Computed properties of BaBF4I (F-43m)

BaBF4I was derived from SrBF4Cl (F-43m; itself a randomly generated crystal) by replacing Cl by I, then replacing Sr by Ba.

We optimised the atoms and lattice with plane-wave PBE in GPAW, keeping the symmetry. We then ran the hybrid HSE06 (VASP) on the result. For comparison we relaxed it with the machine-learned potential PET-MAD-S 1.6.

Computing times, on virtual CPUs of a shared server
Method | k-points | One run
PBE (GPAW) | 5×5×5 | 45 s on 2 CPUs
LAK (VASP) | 5×5×5 | not given
HSE06 (VASP) | 3×3×3 | not given
PET-MAD-S 1.6 | n/a | under 1 s on 1 CPU
One run is the wall time to compute the 7-atom cell from scratch, at fixed geometry with those k-points, plus any analysis of its bands, orbitals and charges, which differs between methods.

A machine-learned potential finds that this structure, once disturbed, distorts and gains at least 59 meV per atom. Spin-orbit coupling is left out of the properties listed below, though the crystal holds I. The formation energy's elemental references include the I2 molecule.

data_BaBF4I
_symmetry_space_group_name_H-M 'F-43m'
_symmetry_Int_Tables_number 216
_cell_length_a 8.223
_cell_length_b 8.223
_cell_length_c 8.223
_cell_angle_alpha 90
_cell_angle_beta 90
_cell_angle_gamma 90
loop_
_atom_site_label
_atom_site_fract_x
_atom_site_fract_y
_atom_site_fract_z
B1 0.25 0.25 0.75
F1 0.1501 0.1501 0.8499
I1 0 0 0.5
Ba1 0.25 0.25 0.25

Property | Method and value
Band gap (eV) | PBE gives 4.90, HSE06 gives 6.11
Formation energy (eV/atom) | PBE gives −2.840, PET-MAD-S 1.6 gives −3.151
Volume per atom (Å³) | PBE gives 19.86, PET-MAD-S 1.6 gives 18.73
Highest TO phonon at Γ (cm⁻¹) | PBE gives 989, PET-MAD-S 1.6 gives 1007

In PBE the gap is indirect; the valence edge is mainly I p; the conduction edge is mainly I s, F s and Ba s. RevPBE in the program Quantum ESPRESSO disagrees on the volume per atom, giving 21.35 Å³.

At 0 K, PBE finds it unstable against strain.